Relaxed crystal structures

Li2NiIn (F-43m), relaxed in PBE:
{"group": "F-43m", "cell": {"a": 6.217}, "sites": [["Li", "4a", 0, 0, 0], ["Li", "4c", 0.25, 0.25, 0.25], ["Ni", "4b", 0.5, 0.5, 0.5], ["In", "4d", 0.75, 0.75, 0.75]]}

LiRhInAl (F-43m), relaxed in r2SCAN:
{"group": "F-43m", "cell": {"a": 6.248}, "sites": [["Li", "4a", 0, 0, 0], ["Al", "4c", 0.25, 0.25, 0.25], ["Rh", "4b", 0.5, 0.5, 0.5], ["In", "4d", 0.75, 0.75, 0.75]]}

Li2InSi (F-43m), relaxed in r2SCAN:
{"group": "F-43m", "cell": {"a": 6.61}, "sites": [["Li", "4a", 0, 0, 0], ["Li", "4c", 0.25, 0.25, 0.25], ["Si", "4b", 0.5, 0.5, 0.5], ["In", "4d", 0.75, 0.75, 0.75]]}

Li2InAl (F-43m), relaxed in r2SCAN:
{"group": "F-43m", "cell": {"a": 6.567}, "sites": [["Li", "4a", 0, 0, 0], ["Li", "4c", 0.25, 0.25, 0.25], ["Al", "4b", 0.5, 0.5, 0.5], ["In", "4d", 0.75, 0.75, 0.75]]}

Li2CoIn (I-4m2), relaxed in r2SCAN:
{"group": "I-4m2", "cell": {"a": 4.235, "c": 6.946}, "sites": [["Li", "2a", 0, 0, 0], ["Li", "2c", 0, 0.5, 0.25], ["Co", "2b", 0, 0, 0.5], ["In", "2d", 0, 0.5, 0.75]]}

Li2CoIn (F-43m), no spin, relaxed in r2SCAN:
{"group": "F-43m", "cell": {"a": 6.131}, "sites": [["Li", "4a", 0, 0, 0], ["Li", "4c", 0.25, 0.25, 0.25], ["Co", "4b", 0.5, 0.5, 0.5], ["In", "4d", 0.75, 0.75, 0.75]]}

Li2RuIn (F-43m), relaxed in r2SCAN:
{"group": "F-43m", "cell": {"a": 6.268}, "sites": [["Li", "4a", 0, 0, 0], ["Li", "4c", 0.25, 0.25, 0.25], ["Ru", "4b", 0.5, 0.5, 0.5], ["In", "4d", 0.75, 0.75, 0.75]]}
